Relaxed structures: P-3m1 MgI2(0001) on R-3m NiBr2(0001)

3 cells of MgI2(0001) on 4 of NiBr2(0001), with [01-10] along [11-20]; the film is strained by +1.2% and +1.2% in the plane and −0.5% along its normal. The learned potential PET-MAD placed the film on the substrate, for up to three pairs of terminations. DFT then relaxed up to 6 Å on each side of the interface, with the rest of the substrate held and the rest of the film rigid, and the same atoms of each slab alone.

The interface (24 Br, 18 I, 9 Mg and 12 Ni atoms), relaxed in r2SCAN+rVV10:
63
Lattice="7.2858 0 0 -3.6429 6.3097 0 0 0 50.4" pbc="T T F"
Br 0 0 7.421
Br 3.643 0 7.421
Br -1.821 3.155 7.421
Br 1.821 3.155 7.421
Ni 1.821 1.052 8.839
Ni 5.464 1.052 8.839
Ni 0 4.206 8.839
Ni 3.643 4.206 8.839
Br 0 2.103 10.258
Br 3.643 2.103 10.258
Br -1.821 5.258 10.258
Br 1.821 5.258 10.258
Br 1.821 1.052 13.492
Br 5.464 1.052 13.492
Br 0 4.206 13.492
Br 3.643 4.206 13.492
Ni 0 2.103 14.911
Ni 3.643 2.103 14.911
Ni -1.821 5.258 14.911
Ni 1.821 5.258 14.911
Br 0 0 16.33
Br 3.643 0 16.33
Br -1.821 3.155 16.33
Br 1.821 3.155 16.33
Br 0.001 2.101 19.565
Br 3.642 2.103 19.564
Br -1.823 5.26 19.565
Br 1.823 5.259 19.565
Ni 0 0.002 20.987
Ni 3.642 0 20.982
Ni 1.825 3.153 20.982
Ni 5.463 3.154 20.98
Br 1.823 1.05 22.41
Br 5.456 1.054 22.403
Br 0.004 4.198 22.388
Br 3.645 4.213 22.402
I -0.354 0.673 26.078
I 3.281 2.772 26.075
I -0.368 4.896 26.101
Mg 4.496 0.682 27.734
Mg 0.857 2.777 27.728
Mg -2.793 4.884 27.734
I 2.064 0.68 29.387
I -1.574 2.777 29.379
I 2.069 4.884 29.378
I -0.363 0.683 32.894
I 3.28 2.786 32.894
I -0.363 4.889 32.894
Mg 4.495 0.684 34.543
Mg 0.852 2.787 34.543
Mg -2.791 4.89 34.543
I 2.066 0.682 36.193
I -1.577 2.786 36.193
I 2.066 4.889 36.193
I -0.367 0.676 39.712
I 3.276 2.779 39.712
I -0.367 4.882 39.712
Mg 4.49 0.676 41.355
Mg 0.848 2.779 41.355
Mg -2.795 4.883 41.355
I 2.063 0.676 42.991
I -1.58 2.779 42.991
I 2.063 4.882 42.991

The strained slab of P-3m1 MgI2(0001) alone (18 I and 9 Mg atoms), relaxed in r2SCAN+rVV10:
27
Lattice="7.2858 0 0 -3.6429 6.3097 0 0 0 30.24" pbc="T T F"
I -0.364 0.683 6.673
I 3.279 2.787 6.673
I -0.366 4.889 6.674
Mg 4.493 0.684 8.313
Mg 0.851 2.787 8.315
Mg -2.792 4.89 8.313
I 2.064 0.681 9.96
I -1.579 2.785 9.959
I 2.065 4.889 9.959
I -0.364 0.684 13.47
I 3.279 2.787 13.47
I -0.364 4.89 13.47
Mg 4.494 0.685 15.12
Mg 0.851 2.788 15.12
Mg -2.791 4.891 15.12
I 2.065 0.683 16.769
I -1.578 2.787 16.769
I 2.065 4.89 16.769
I -0.368 0.677 20.288
I 3.275 2.78 20.288
I -0.368 4.883 20.288
Mg 4.49 0.677 21.931
Mg 0.847 2.78 21.931
Mg -2.796 4.884 21.931
I 2.063 0.677 23.568
I -1.58 2.78 23.568
I 2.063 4.883 23.568
